Relaxed surfaces of SeSc2Te2 (R-3m)

Miller indices refer to the conventional cell with roughly a = 4.0 Å, c = 29.5 Å. A slab's termination, or an adsorbate's site, needn't be the most stable one. Unless it was free, the lattice is the bulk crystal's, which may come from another functional.

A (0001) slab (4 Sc, 2 Se and 4 Te atoms), relaxed in r2SCAN+rVV10:
10
Lattice="3.9951 0 0 -1.9976 3.4599 0 0 0 31.4646" pbc="T T F"
Te 0 0 7.442
Sc 1.998 1.153 9.052
Se 0 2.307 10.76
Sc 0 0 12.463
Te 1.998 1.153 14.077
Te 0 2.307 17.387
Sc 0 0 19.002
Se 1.998 1.153 20.705
Sc 0 2.307 22.413
Te 0 0 24.022
